Relaxed structures: NaCaLuH6

Biaxial strain was applied to NaCaLuH6 in the (11-20) plane. Positive strain is tensile. The atoms and the rest of the lattice relaxed, so that the only stress is the imposed one.

NaCaLuH6 (P-6), relaxed in HSE06 (VASP):
{"group": "P-6", "cell": {"a": 5.772, "c": 3.406}, "sites": [["Ca", "1c", "1/3", "2/3", 0], ["H", "3j", 0.4269, 0.1032, 0], ["H", "3k", 0.0607, 0.69, 0.5], ["Lu", "1f", "2/3", "1/3", 0.5], ["Na", "1a", 0, 0, 0]]}

NaCaLuH6 (P-6), relaxed in PBEsol (GPAW):
{"group": "P-6", "cell": {"a": 5.699, "c": 3.363}, "sites": [["Ca", "1c", "1/3", "2/3", 0], ["H", "3j", 0.4297, 0.1045, 0], ["H", "3k", 0.0599, 0.6897, 0.5], ["Lu", "1f", "2/3", "1/3", 0.5], ["Na", "1a", 0, 0, 0]]}

NaCaLuH6 (P-6), relaxed in optB86b-vdW (VASP):
{"group": "P-6", "cell": {"a": 5.733, "c": 3.379}, "sites": [["Ca", "1c", "1/3", "2/3", 0], ["H", "3j", 0.4271, 0.1023, 0], ["H", "3k", 0.0603, 0.6921, 0.5], ["Lu", "1f", "2/3", "1/3", 0.5], ["Na", "1a", 0, 0, 0]]}

NaCaLuH6 (P-6), relaxed in BEEF-vdW (VASP):
{"group": "P-6", "cell": {"a": 5.81, "c": 3.42}, "sites": [["Ca", "1c", "1/3", "2/3", 0], ["H", "3j", 0.4263, 0.1022, 0], ["H", "3k", 0.0588, 0.6892, 0.5], ["Lu", "1f", "2/3", "1/3", 0.5], ["Na", "1a", 0, 0, 0]]}

NaCaLuH6 (P-6), -0.8% biaxial strain in the (11-20) plane, relaxed in HSE06 (VASP):
{"group": "Pm", "cell": {"a": 5.743, "b": 3.378, "c": 5.743, "beta": 119.4}, "sites": [["Ca", "1a", 0.3335, 0, 0.667], ["H", "1a", 0.427, 0, 0.3243], ["H", "1a", 0.6759, 0, 0.1014], ["H", "1a", 0.8965, 0, 0.5731], ["H", "1b", 0.0615, 0.5, 0.369], ["H", "1b", 0.3089, 0.5, 0.9406], ["H", "1b", 0.6285, 0.5, 0.6902], ["Lu", "1b", 0.6666, 0.5, 0.3329], ["Na", "1a", 0.0016, 0, 0.0014]]}

NaCaLuH6 (P-6), -0.8% biaxial strain in the (11-20) plane, relaxed in PBEsol (GPAW):
{"group": "Pm", "cell": {"a": 5.671, "b": 3.336, "c": 5.671, "beta": 119.39}, "sites": [["Ca", "1a", 0.3335, 0, 0.6671], ["H", "1a", 0.4294, 0, 0.3256], ["H", "1a", 0.6744, 0, 0.1025], ["H", "1a", 0.8952, 0, 0.5704], ["H", "1b", 0.0606, 0.5, 0.3686], ["H", "1b", 0.3096, 0.5, 0.9418], ["H", "1b", 0.6294, 0.5, 0.69], ["Lu", "1b", 0.6666, 0.5, 0.3328], ["Na", "1a", 0.0014, 0, 0.0012]]}

NaCaLuH6 (P-6), -0.8% biaxial strain in the (11-20) plane, relaxed in r2SCAN (VASP):
{"group": "Pm", "cell": {"a": 5.723, "b": 3.358, "c": 5.724, "beta": 119.4}, "sites": [["Ca", "1a", 0.3335, 0, 0.667], ["H", "1a", 0.4275, 0, 0.325], ["H", "1a", 0.6754, 0, 0.1012], ["H", "1a", 0.8963, 0, 0.5725], ["H", "1b", 0.0599, 0.5, 0.367], ["H", "1b", 0.3078, 0.5, 0.9422], ["H", "1b", 0.6304, 0.5, 0.6907], ["Lu", "1b", 0.6666, 0.5, 0.3328], ["Na", "1a", 0.0027, 0, 0.0015]]}

NaCaLuH6 (P-6), -0.8% biaxial strain in the (11-20) plane, relaxed in BEEF-vdW (VASP):
{"group": "Pm", "cell": {"a": 5.781, "b": 3.393, "c": 5.781, "beta": 119.4}, "sites": [["Ca", "1a", 0.333, 0, 0.6664], ["H", "1a", 0.4263, 0, 0.1025], ["H", "1a", 0.6752, 0, 0.5734], ["H", "1a", 0.8992, 0, 0.3242], ["H", "1b", 0.0576, 0.5, 0.6903], ["H", "1b", 0.3107, 0.5, 0.3706], ["H", "1b", 0.632, 0.5, 0.9405], ["Lu", "1b", 0.667, 0.5, 0.3333], ["Na", "1a", 0.999, 0, 0.9989]]}

NaCaLuH6 (P-6), +0.8% biaxial strain in the (11-20) plane, relaxed in HSE06 (VASP):
{"group": "Pm", "cell": {"a": 5.748, "b": 3.433, "c": 5.8, "beta": 119.7}, "sites": [["Ca", "1a", 0.6663, 0, 0.3332], ["H", "1a", 0.1049, 0, 0.4284], ["H", "1a", 0.3232, 0, 0.8964], ["H", "1a", 0.5731, 0, 0.6759], ["H", "1b", 0.3725, 0.5, 0.3124], ["H", "1b", 0.6899, 0.5, 0.0598], ["H", "1b", 0.9379, 0.5, 0.6268], ["Lu", "1b", 0.3337, 0.5, 0.667], ["Na", "1a", 0.9985, 0, 0.0002]]}

NaCaLuH6 (P-6), +0.8% biaxial strain in the (11-20) plane, relaxed in PBEsol (GPAW):
{"group": "Pm", "cell": {"a": 5.675, "b": 3.39, "c": 5.727, "beta": 119.7}, "sites": [["Ca", "1a", 0.6663, 0, 0.3332], ["H", "1a", 0.1065, 0, 0.4313], ["H", "1a", 0.3248, 0, 0.8949], ["H", "1a", 0.5702, 0, 0.6744], ["H", "1b", 0.3718, 0.5, 0.3127], ["H", "1b", 0.6894, 0.5, 0.0591], ["H", "1b", 0.9385, 0.5, 0.6274], ["Lu", "1b", 0.3338, 0.5, 0.667], ["Na", "1a", 0.9987, 0, 0.0001]]}

NaCaLuH6 (P-6), +0.8% biaxial strain in the (11-20) plane, relaxed in r2SCAN (VASP):
{"group": "Pm", "cell": {"a": 5.727, "b": 3.412, "c": 5.78, "beta": 119.69}, "sites": [["Ca", "1a", 0.6663, 0, 0.3332], ["H", "1a", 0.105, 0, 0.429], ["H", "1a", 0.3239, 0, 0.8965], ["H", "1a", 0.5724, 0, 0.6752], ["H", "1b", 0.3703, 0.5, 0.3117], ["H", "1b", 0.6909, 0.5, 0.0583], ["H", "1b", 0.9394, 0.5, 0.629], ["Lu", "1b", 0.3338, 0.5, 0.6671], ["Na", "1a", 0.998, 0, 0.0001]]}

NaCaLuH6 (P-6), +0.8% biaxial strain in the (11-20) plane, relaxed in BEEF-vdW (VASP):
{"group": "Pm", "cell": {"a": 5.789, "b": 3.448, "c": 5.84, "beta": 119.71}, "sites": [["Ca", "1a", 0.6663, 0, 0.3333], ["H", "1a", 0.1036, 0, 0.4275], ["H", "1a", 0.3233, 0, 0.8974], ["H", "1a", 0.5737, 0, 0.6757], ["H", "1b", 0.3714, 0.5, 0.3134], ["H", "1b", 0.689, 0.5, 0.0576], ["H", "1b", 0.9401, 0.5, 0.628], ["Lu", "1b", 0.3337, 0.5, 0.667], ["Na", "1a", 0.9988, 0, 0.0002]]}

NaCaLuH6 (P-6), +1.6% biaxial strain in the (11-20) plane, relaxed in HSE06 (VASP):
{"group": "Pm", "cell": {"a": 5.725, "b": 3.46, "c": 5.829, "beta": 119.41}, "sites": [["Ca", "1a", 0.666, 0, 0.3333], ["H", "1a", 0.1064, 0, 0.4297], ["H", "1a", 0.3226, 0, 0.8959], ["H", "1a", 0.5731, 0, 0.6756], ["H", "1b", 0.3743, 0.5, 0.315], ["H", "1b", 0.6897, 0.5, 0.0587], ["H", "1b", 0.9366, 0.5, 0.6243], ["Lu", "1b", 0.3342, 0.5, 0.6673], ["Na", "1a", 0.9971, 0, 0.0002]]}

NaCaLuH6 (P-6), +1.6% biaxial strain in the (11-20) plane, relaxed in PBEsol (GPAW):
{"group": "Pm", "cell": {"a": 5.651, "b": 3.417, "c": 5.755, "beta": 119.4}, "sites": [["Ca", "1a", 0.6659, 0, 0.3331], ["H", "1a", 0.1083, 0, 0.4328], ["H", "1a", 0.3244, 0, 0.8942], ["H", "1a", 0.5702, 0, 0.674], ["H", "1b", 0.3735, 0.5, 0.3151], ["H", "1b", 0.689, 0.5, 0.0582], ["H", "1b", 0.9369, 0.5, 0.625], ["Lu", "1b", 0.3343, 0.5, 0.6674], ["Na", "1a", 0.9974, 0, 0.0002]]}

NaCaLuH6 (P-6), +1.6% biaxial strain in the (11-20) plane, relaxed in r2SCAN (VASP):
{"group": "Pm", "cell": {"a": 5.706, "b": 3.439, "c": 5.81, "beta": 119.41}, "sites": [["Ca", "1a", 0.6673, 0, 0.3332], ["H", "1a", 0.1024, 0, 0.6749], ["H", "1a", 0.3238, 0, 0.4304], ["H", "1a", 0.5727, 0, 0.8961], ["H", "1b", 0.3666, 0.5, 0.0573], ["H", "1b", 0.6884, 0.5, 0.6266], ["H", "1b", 0.9421, 0.5, 0.3142], ["Lu", "1b", 0.3331, 0.5, 0.6673], ["Na", "1a", 0.0037, 0, 0.0001]]}

NaCaLuH6 (P-6), +1.6% biaxial strain in the (11-20) plane, relaxed in optB86b-vdW (VASP):
{"group": "Pm", "cell": {"a": 5.686, "b": 3.433, "c": 5.791, "beta": 119.41}, "sites": [["Ca", "1a", 0.6659, 0, 0.3331], ["H", "1a", 0.1058, 0, 0.43], ["H", "1a", 0.3238, 0, 0.8967], ["H", "1a", 0.5729, 0, 0.6745], ["H", "1b", 0.3714, 0.5, 0.3125], ["H", "1b", 0.6918, 0.5, 0.0585], ["H", "1b", 0.9368, 0.5, 0.627], ["Lu", "1b", 0.3342, 0.5, 0.6673], ["Na", "1a", 0.9974, 0, 0.0004]]}

NaCaLuH6 (P-6), +1.6% biaxial strain in the (11-20) plane, relaxed in BEEF-vdW (VASP):
{"group": "Pm", "cell": {"a": 5.766, "b": 3.475, "c": 5.869, "beta": 119.42}, "sites": [["Ca", "1a", 0.6674, 0, 0.3335], ["H", "1a", 0.1016, 0, 0.6754], ["H", "1a", 0.3237, 0, 0.4287], ["H", "1a", 0.5746, 0, 0.897], ["H", "1b", 0.3674, 0.5, 0.0564], ["H", "1b", 0.6864, 0.5, 0.6254], ["H", "1b", 0.9427, 0.5, 0.3159], ["Lu", "1b", 0.3332, 0.5, 0.6673], ["Na", "1a", 0.0029, 0, 0.0004]]}

NaCaLuH6 (P-6), +1.6% biaxial strain in the (11-20) plane, other dimensions held, relaxed in HSE06 (VASP):
{"group": "Pm", "cell": {"a": 5.771, "b": 3.46, "c": 5.841, "beta": 119.61}, "sites": [["Ca", "1a", 0.6671, 0, 0.3333], ["H", "1a", 0.1032, 0, 0.6759], ["H", "1a", 0.3233, 0, 0.4291], ["H", "1a", 0.573, 0, 0.8957], ["H", "1b", 0.3711, 0.5, 0.0588], ["H", "1b", 0.6863, 0.5, 0.6244], ["H", "1b", 0.9407, 0.5, 0.3155], ["Lu", "1b", 0.3332, 0.5, 0.6671], ["Na", "1a", 0.0021, 0, 0.0001]]}

NaCaLuH6 (P-6), +1.6% biaxial strain in the (11-20) plane, other dimensions held, relaxed in PBEsol (GPAW):
{"group": "Pm", "cell": {"a": 5.699, "b": 3.417, "c": 5.767, "beta": 119.61}, "sites": [["Ca", "1a", 0.667, 0, 0.3332], ["H", "1a", 0.1046, 0, 0.6744], ["H", "1a", 0.3247, 0, 0.4322], ["H", "1a", 0.5696, 0, 0.8941], ["H", "1b", 0.3711, 0.5, 0.0582], ["H", "1b", 0.6863, 0.5, 0.625], ["H", "1b", 0.9416, 0.5, 0.3157], ["Lu", "1b", 0.3332, 0.5, 0.6671], ["Na", "1a", 0.0019, 0, 0.0001]]}

NaCaLuH6 (P-6), +1.6% biaxial strain in the (11-20) plane, other dimensions held, relaxed in r2SCAN (VASP):
{"group": "Pm", "cell": {"a": 5.752, "b": 3.439, "c": 5.822, "beta": 119.61}, "sites": [["Ca", "1a", 0.6671, 0, 0.3333], ["H", "1a", 0.1031, 0, 0.6751], ["H", "1a", 0.3238, 0, 0.4298], ["H", "1a", 0.5723, 0, 0.8959], ["H", "1b", 0.3683, 0.5, 0.0573], ["H", "1b", 0.6869, 0.5, 0.6266], ["H", "1b", 0.942, 0.5, 0.3147], ["Lu", "1b", 0.3331, 0.5, 0.667], ["Na", "1a", 0.0034, 0, 0.0003]]}

NaCaLuH6 (P-6), +1.6% biaxial strain in the (11-20) plane, other dimensions held, relaxed in BEEF-vdW (VASP):
{"group": "Pm", "cell": {"a": 5.81, "b": 3.475, "c": 5.88, "beta": 119.61}, "sites": [["Ca", "1a", 0.6672, 0, 0.3335], ["H", "1a", 0.1023, 0, 0.6758], ["H", "1a", 0.3235, 0, 0.4281], ["H", "1a", 0.5742, 0, 0.8968], ["H", "1b", 0.3693, 0.5, 0.0565], ["H", "1b", 0.6852, 0.5, 0.6256], ["H", "1b", 0.9427, 0.5, 0.3164], ["Lu", "1b", 0.3332, 0.5, 0.6671], ["Na", "1a", 0.0023, 0, 0.0002]]}
